Relaxed crystal structures

YScO3 (Pnma), relaxed in r2SCAN0:
{"group": "Pnma", "cell": {"a": 5.687, "b": 7.877, "c": 5.401}, "sites": [["Y", "4c", 0.0628, 0.25, 0.4802], ["Sc", "4a", 0, 0, 0], ["O", "4c", 0.443, 0.25, 0.6289], ["O", "8d", 0.1942, 0.5676, 0.6913]]}

Y8BiSc7O24 (P-1), relaxed in r2SCAN0:
{"group": "P-1", "cell": {"a": 7.888, "b": 7.913, "c": 9.649, "alpha": 112.97, "beta": 112.3, "gamma": 93.01}, "sites": [["Y", "2i", 0.145, 0.5775, 0.7407], ["Y", "2i", 0.1715, 0.1113, 0.7486], ["Y", "2i", 0.3448, 0.4115, 0.2622], ["Y", "2i", 0.3626, 0.916, 0.2549], ["Bi", "1a", 0, 0, 0], ["Sc", "1c", 0, 0.5, 0], ["Sc", "1d", 0.5, 0, 0], ["Sc", "1e", 0.5, 0.5, 0], ["Sc", "2i", 0.2467, 0.7509, 0.5001], ["Sc", "2i", 0.2488, 0.2481, 0.4992], ["O", "2i", 0.0161, 0.6937, 0.9139], ["O", "2i", 0.0345, 0.2334, 0.5723], ["O", "2i", 0.0964, 0.022, 0.2674], ["O", "2i", 0.1611, 0.469, 0.4416], ["O", "2i", 0.2176, 0.4057, 0.9367], ["O", "2i", 0.2208, 0.6654, 0.2521], ["O", "2i", 0.272, 0.8429, 0.7511], ["O", "2i", 0.3157, 0.1055, 0.0956], ["O", "2i", 0.3398, 0.0359, 0.5723], ["O", "2i", 0.4081, 0.4622, 0.7503], ["O", "2i", 0.4748, 0.2848, 0.4458], ["O", "2i", 0.4784, 0.7827, 0.0692]]}

Y8Sc7CrO24 (P-1), relaxed in r2SCAN0:
{"group": "P-1", "cell": {"a": 7.813, "b": 7.816, "c": 9.489, "alpha": 112.75, "beta": 113.08, "gamma": 92.99}, "sites": [["Y", "2i", 0.1511, 0.0883, 0.751], ["Y", "2i", 0.1709, 0.602, 0.7539], ["Y", "2i", 0.3347, 0.8947, 0.247], ["Y", "2i", 0.3557, 0.4179, 0.2443], ["Sc", "1a", 0, 0, 0], ["Sc", "1c", 0, 0.5, 0], ["Sc", "1d", 0.5, 0, 0], ["Sc", "2i", 0.2489, 0.7481, 0.4994], ["Sc", "2i", 0.25, 0.2504, 0.4977], ["Cr", "1e", 0.5, 0.5, 0], ["O", "2i", 0.0208, 0.2175, 0.9307], ["O", "2i", 0.0302, 0.7236, 0.5655], ["O", "2i", 0.0896, 0.5322, 0.249], ["O", "2i", 0.158, 0.9666, 0.435], ["O", "2i", 0.2156, 0.9094, 0.9337], ["O", "2i", 0.2212, 0.1627, 0.2497], ["O", "2i", 0.2881, 0.5857, 0.06], ["O", "2i", 0.296, 0.3445, 0.7577], ["O", "2i", 0.342, 0.5377, 0.5724], ["O", "2i", 0.4111, 0.9641, 0.7499], ["O", "2i", 0.4658, 0.7716, 0.4297], ["O", "2i", 0.473, 0.2837, 0.0573]]}

Y8Sc7GaO24 (P-1), relaxed in r2SCAN0:
{"group": "P-1", "cell": {"a": 7.809, "b": 7.816, "c": 9.488, "alpha": 113.08, "beta": 112.7, "gamma": 93.01}, "sites": [["Y", "2i", 0.0876, 0.1507, 0.7506], ["Y", "2i", 0.1051, 0.6654, 0.7527], ["Y", "2i", 0.398, 0.8291, 0.2457], ["Y", "2i", 0.418, 0.3557, 0.2444], ["Sc", "1a", 0, 0, 0], ["Sc", "1c", 0, 0.5, 0], ["Sc", "1d", 0.5, 0, 0], ["Sc", "2i", 0.2506, 0.2501, 0.498], ["Sc", "2i", 0.252, 0.751, 0.5005], ["Ga", "1e", 0.5, 0.5, 0], ["O", "2i", 0.0334, 0.8419, 0.5649], ["O", "2i", 0.0361, 0.5887, 0.25], ["O", "2i", 0.0902, 0.7843, 0.0663], ["O", "2i", 0.1627, 0.221, 0.2497], ["O", "2i", 0.2174, 0.0209, 0.9305], ["O", "2i", 0.2283, 0.5341, 0.57], ["O", "2i", 0.2762, 0.9696, 0.4342], ["O", "2i", 0.2851, 0.4735, 0.0572], ["O", "2i", 0.3443, 0.2961, 0.7578], ["O", "2i", 0.4137, 0.7121, 0.9398], ["O", "2i", 0.4622, 0.6579, 0.4274], ["O", "2i", 0.4679, 0.9102, 0.7509]]}

Y8Sc7O20(AsO4) (P-1), no spin, relaxed in r2SCAN0:
{"group": "P-1", "cell": {"a": 7.85, "b": 7.853, "c": 9.566, "alpha": 112.85, "beta": 112.97, "gamma": 93.03}, "sites": [["Y", "2i", 0.1471, 0.5828, 0.7485], ["Y", "2i", 0.1677, 0.1048, 0.7507], ["Y", "2i", 0.333, 0.3978, 0.2511], ["Y", "2i", 0.3527, 0.9162, 0.2482], ["As", "1a", 0, 0, 0], ["Sc", "1c", 0, 0.5, 0], ["Sc", "1d", 0.5, 0, 0], ["Sc", "1e", 0.5, 0.5, 0], ["Sc", "2i", 0.2497, 0.7508, 0.5], ["Sc", "2i", 0.2513, 0.2504, 0.5013], ["O", "2i", 0.0239, 0.7148, 0.9307], ["O", "2i", 0.0334, 0.2283, 0.569], ["O", "2i", 0.0907, 0.0303, 0.2542], ["O", "2i", 0.1594, 0.4653, 0.4334], ["O", "2i", 0.2151, 0.4087, 0.9332], ["O", "2i", 0.2182, 0.6617, 0.2502], ["O", "2i", 0.2812, 0.8398, 0.7501], ["O", "2i", 0.2894, 0.0938, 0.0701], ["O", "2i", 0.3419, 0.0364, 0.5703], ["O", "2i", 0.4117, 0.4679, 0.7504], ["O", "2i", 0.4681, 0.2741, 0.4332], ["O", "2i", 0.4752, 0.7816, 0.0662]]}

Y8Sc7MoO24 (P-1), relaxed in r2SCAN0:
{"group": "P-1", "cell": {"a": 7.848, "b": 7.851, "c": 9.535, "alpha": 112.85, "beta": 112.93, "gamma": 93.04}, "sites": [["Y", "2i", 0.1474, 0.0843, 0.7507], ["Y", "2i", 0.1677, 0.6038, 0.7519], ["Y", "2i", 0.3336, 0.8971, 0.2496], ["Y", "2i", 0.3539, 0.4177, 0.2496], ["Sc", "1a", 0, 0, 0], ["Sc", "1c", 0, 0.5, 0], ["Sc", "1d", 0.5, 0, 0], ["Sc", "2i", 0.2493, 0.25, 0.4986], ["Sc", "2i", 0.2497, 0.7499, 0.4999], ["Mo", "1e", 0.5, 0.5, 0], ["O", "2i", 0.024, 0.2179, 0.9326], ["O", "2i", 0.0329, 0.7274, 0.5687], ["O", "2i", 0.0894, 0.5322, 0.2502], ["O", "2i", 0.1588, 0.9649, 0.432], ["O", "2i", 0.215, 0.9087, 0.9337], ["O", "2i", 0.2188, 0.1616, 0.2499], ["O", "2i", 0.2809, 0.3389, 0.7488], ["O", "2i", 0.2828, 0.5916, 0.0652], ["O", "2i", 0.3412, 0.5355, 0.5679], ["O", "2i", 0.4107, 0.9682, 0.7498], ["O", "2i", 0.4674, 0.7728, 0.4314], ["O", "2i", 0.475, 0.2793, 0.067]]}

Y8Sc7InO24 (P-1), relaxed in r2SCAN0:
{"group": "P-1", "cell": {"a": 7.855, "b": 7.859, "c": 9.567, "alpha": 112.86, "beta": 112.88, "gamma": 93.01}, "sites": [["Y", "2i", 0.0817, 0.1447, 0.7499], ["Y", "2i", 0.1019, 0.6664, 0.7484], ["Y", "2i", 0.3955, 0.834, 0.2495], ["Y", "2i", 0.417, 0.3532, 0.2529], ["Sc", "1a", 0, 0, 0], ["Sc", "1c", 0, 0.5, 0], ["Sc", "1d", 0.5, 0, 0], ["Sc", "2i", 0.2493, 0.7501, 0.4998], ["Sc", "2i", 0.2499, 0.2494, 0.4999], ["In", "1e", 0.5, 0.5, 0], ["O", "2i", 0.0303, 0.5893, 0.2498], ["O", "2i", 0.0358, 0.8406, 0.5687], ["O", "2i", 0.0907, 0.7854, 0.0676], ["O", "2i", 0.1607, 0.2169, 0.2499], ["O", "2i", 0.2178, 0.0245, 0.933], ["O", "2i", 0.2258, 0.5315, 0.5664], ["O", "2i", 0.2718, 0.9663, 0.4305], ["O", "2i", 0.2806, 0.478, 0.0728], ["O", "2i", 0.3361, 0.275, 0.7455], ["O", "2i", 0.4056, 0.7174, 0.9307], ["O", "2i", 0.4661, 0.6593, 0.4352], ["O", "2i", 0.4678, 0.9106, 0.7495]]}

Y8Sc7SbO24 (P-1), relaxed in r2SCAN0:
{"group": "P-1", "cell": {"a": 7.876, "b": 7.893, "c": 9.629, "alpha": 112.93, "beta": 112.48, "gamma": 93.01}, "sites": [["Y", "2i", 0.1401, 0.5841, 0.747], ["Y", "2i", 0.1583, 0.0921, 0.7403], ["Y", "2i", 0.3296, 0.3905, 0.2507], ["Y", "2i", 0.3545, 0.9213, 0.2566], ["Sc", "1a", 0, 0, 0], ["Sc", "1c", 0, 0.5, 0], ["Sc", "1d", 0.5, 0, 0], ["Sc", "2i", 0.2505, 0.2513, 0.5001], ["Sc", "2i", 0.2526, 0.7491, 0.4997], ["Sb", "1e", 0.5, 0.5, 0], ["O", "2i", 0.0223, 0.7175, 0.9316], ["O", "2i", 0.0268, 0.218, 0.5575], ["O", "2i", 0.0905, 0.036, 0.2496], ["O", "2i", 0.1596, 0.4639, 0.4277], ["O", "2i", 0.1922, 0.3979, 0.9115], ["O", "2i", 0.2255, 0.6582, 0.2492], ["O", "2i", 0.2802, 0.8358, 0.7485], ["O", "2i", 0.2834, 0.0928, 0.065], ["O", "2i", 0.3395, 0.0324, 0.5612], ["O", "2i", 0.4047, 0.4757, 0.7357], ["O", "2i", 0.4656, 0.2678, 0.4283], ["O", "2i", 0.4821, 0.7993, 0.0809]]}

Y8MnSc7O24 (P-1), relaxed in r2SCAN0:
{"group": "P-1", "cell": {"a": 7.772, "b": 7.811, "c": 9.519, "alpha": 112.64, "beta": 112.33, "gamma": 93.01}, "sites": [["Y", "2i", 0.0795, 0.1426, 0.753], ["Y", "2i", 0.1019, 0.6701, 0.7547], ["Y", "2i", 0.3943, 0.8333, 0.2468], ["Y", "2i", 0.4152, 0.3534, 0.2516], ["Mn", "1a", 0, 0, 0], ["Sc", "1c", 0, 0.5, 0], ["Sc", "1d", 0.5, 0, 0], ["Sc", "1e", 0.5, 0.5, 0], ["Sc", "2i", 0.2487, 0.7496, 0.5002], ["Sc", "2i", 0.25, 0.2518, 0.5027], ["O", "2i", 0.0325, 0.5912, 0.2492], ["O", "2i", 0.038, 0.8418, 0.5726], ["O", "2i", 0.0847, 0.7891, 0.0605], ["O", "2i", 0.1652, 0.2218, 0.2566], ["O", "2i", 0.2082, 0.0221, 0.9415], ["O", "2i", 0.2293, 0.535, 0.5729], ["O", "2i", 0.2691, 0.9659, 0.4283], ["O", "2i", 0.2829, 0.4816, 0.071], ["O", "2i", 0.3372, 0.2799, 0.7518], ["O", "2i", 0.4112, 0.7179, 0.9362], ["O", "2i", 0.4641, 0.6599, 0.4318], ["O", "2i", 0.4637, 0.9121, 0.7511]]}

Y8Sc7SbO24 (P1), no spin, relaxed in r2SCAN0:
{"group": "P1", "cell": {"a": 7.872, "b": 7.938, "c": 9.683, "alpha": 113.91, "beta": 112.77, "gamma": 92.5}, "sites": [["Y", "1a", 0.1401, 0.5841, 0.747], ["Y", "1a", 0.8477, 0.3802, 0.2522], ["Y", "1a", 0.1438, 0.0771, 0.7311], ["Y", "1a", 0.8353, 0.8801, 0.2464], ["Y", "1a", 0.3228, 0.3695, 0.2489], ["Y", "1a", 0.6675, 0.5887, 0.7482], ["Y", "1a", 0.3336, 0.8884, 0.2306], ["Y", "1a", 0.6269, 0.0507, 0.728], ["Sc", "1a", -0.0163, -0.015, -0.0166], ["Sc", "1a", -0.0151, 0.4755, -0.017], ["Sc", "1a", 0.4823, -0.0142, -0.0173], ["Sc", "1a", 0.2379, 0.221, 0.4878], ["Sc", "1a", 0.7319, 0.7137, 0.4824], ["Sc", "1a", 0.2361, 0.723, 0.4823], ["Sc", "1a", 0.7345, 0.2197, 0.4878], ["Sb", "1a", 0.4836, 0.4808, 0.9825], ["O", "1a", 0.0105, 0.705, 0.9213], ["O", "1a", 0.9524, 0.2679, 0.0543], ["O", "1a", 0.0061, 0.1657, 0.5278], ["O", "1a", 0.945, 0.7232, 0.402], ["O", "1a", 0.0769, 0.0173, 0.2326], ["O", "1a", 0.8944, 0.9401, 0.7316], ["O", "1a", 0.1532, 0.439, 0.4266], ["O", "1a", 0.8356, 0.5068, 0.5676], ["O", "1a", 0.1827, 0.3868, 0.8898], ["O", "1a", 0.7713, 0.5979, 0.0209], ["O", "1a", 0.2084, 0.6315, 0.2309], ["O", "1a", 0.7644, 0.3064, 0.732], ["O", "1a", 0.2658, 0.8227, 0.7275], ["O", "1a", 0.7004, 0.1226, 0.2326], ["O", "1a", 0.2608, 0.0853, 0.0388], ["O", "1a", 0.6954, 0.9004, 0.9092], ["O", "1a", 0.3224, 0.0017, 0.5415], ["O", "1a", 0.6404, 0.9222, 0.4041], ["O", "1a", 0.3997, 0.4433, 0.741], ["O", "1a", 0.5901, 0.4713, 0.2712], ["O", "1a", 0.4505, 0.2309, 0.4139], ["O", "1a", 0.5175, 0.6991, 0.5545], ["O", "1a", 0.4126, 0.7661, 0.0183], ["O", "1a", 0.4938, 0.1931, 0.8999]]}
